Relaxed surfaces of MgAu3 (I4/mmm)

Miller indices refer to the conventional cell with roughly a = 4.1 Å, c = 16.6 Å. A slab's termination, or an adsorbate's site, needn't be the most stable one. Unless it was free, the lattice is the bulk crystal's, which may come from another functional.

A (114) slab (18 Au and 6 Mg atoms), relaxed in RPBE:
24
Lattice="5.9051 0 0 2.9525 10.2605 0 0 0 19.1951" pbc="T T F"
Au 5.908 1.768 7.126
Au 1.495 4.341 7.13
Au 4.406 4.339 7.128
Au 2.949 6.846 7.148
Au 4.41 9.487 7.11
Au 7.4 9.497 7.112
Mg 2.95 1.728 7.185
Mg 5.902 6.947 7.229
Mg 5.907 0.021 9.593
Au 2.957 0.076 9.599
Au 1.476 2.614 9.598
Au 4.429 2.614 9.598
Mg 2.951 5.207 9.602
Au 5.9 5.152 9.596
Au 4.442 7.746 9.597
Au 7.368 7.743 9.598
Mg 5.907 3.5 12.01
Mg 5.908 8.542 11.966
Au 2.956 8.643 12.047
Au 1.457 0.888 12.066
Au 4.452 0.889 12.067
Au 2.95 3.46 12.069
Au 4.41 5.992 12.083
Au 7.4 6.002 12.085

A (114) slab with Cl added as an adsorbate (18 Au, 1 Cl and 6 Mg atoms), relaxed in RPBE with the first 16 atoms held:
25
Lattice="5.9051 0 0 2.9525 10.2605 0 0 0 19.1951" pbc="T T F"
Mg 2.95 1.728 5.935
Au 5.908 1.768 5.876
Au 1.495 4.341 5.88
Au 4.406 4.339 5.878
Au 2.949 6.846 5.898
Au 4.41 9.487 5.86
Au 7.4 9.497 5.862
Mg 5.902 6.947 5.979
Mg 5.907 0.021 8.343
Au 2.957 0.076 8.349
Au 1.476 2.614 8.348
Au 4.429 2.614 8.348
Au 5.9 5.152 8.346
Au 4.442 7.746 8.347
Au 7.368 7.743 8.348
Mg 2.951 5.207 8.352
Au 2.949 8.772 10.64
Au 4.363 5.902 10.697
Au 7.443 5.885 10.707
Mg 5.909 3.465 10.769
Au 1.469 0.954 10.867
Au 4.446 0.963 10.868
Au 2.96 3.405 10.914
Mg 5.902 8.678 10.874
Cl 5.902 7.406 12.853

A (114) slab with Cl added as an adsorbate (18 Au, 1 Cl and 6 Mg atoms), relaxed in RPBE with the first 16 atoms held:
25
Lattice="5.9051 0 0 2.9525 10.2605 0 0 0 19.1951" pbc="T T F"
Mg 2.95 1.728 5.935
Au 5.908 1.768 5.876
Au 1.495 4.341 5.88
Au 4.406 4.339 5.878
Au 2.949 6.846 5.898
Au 4.41 9.487 5.86
Au 7.4 9.497 5.862
Mg 5.902 6.947 5.979
Mg 5.907 0.021 8.343
Au 2.957 0.076 8.349
Au 1.476 2.614 8.348
Au 4.429 2.614 8.348
Au 5.9 5.152 8.346
Au 4.442 7.746 8.347
Au 7.368 7.743 8.348
Mg 2.951 5.207 8.352
Au 2.895 8.656 10.688
Au 1.436 0.964 10.799
Au 4.495 0.953 10.766
Au 2.969 3.438 10.826
Mg 5.919 3.48 10.785
Au 4.402 5.926 10.784
Au 7.417 5.933 10.807
Mg 5.921 8.457 10.841
Cl 5.397 9.337 12.936
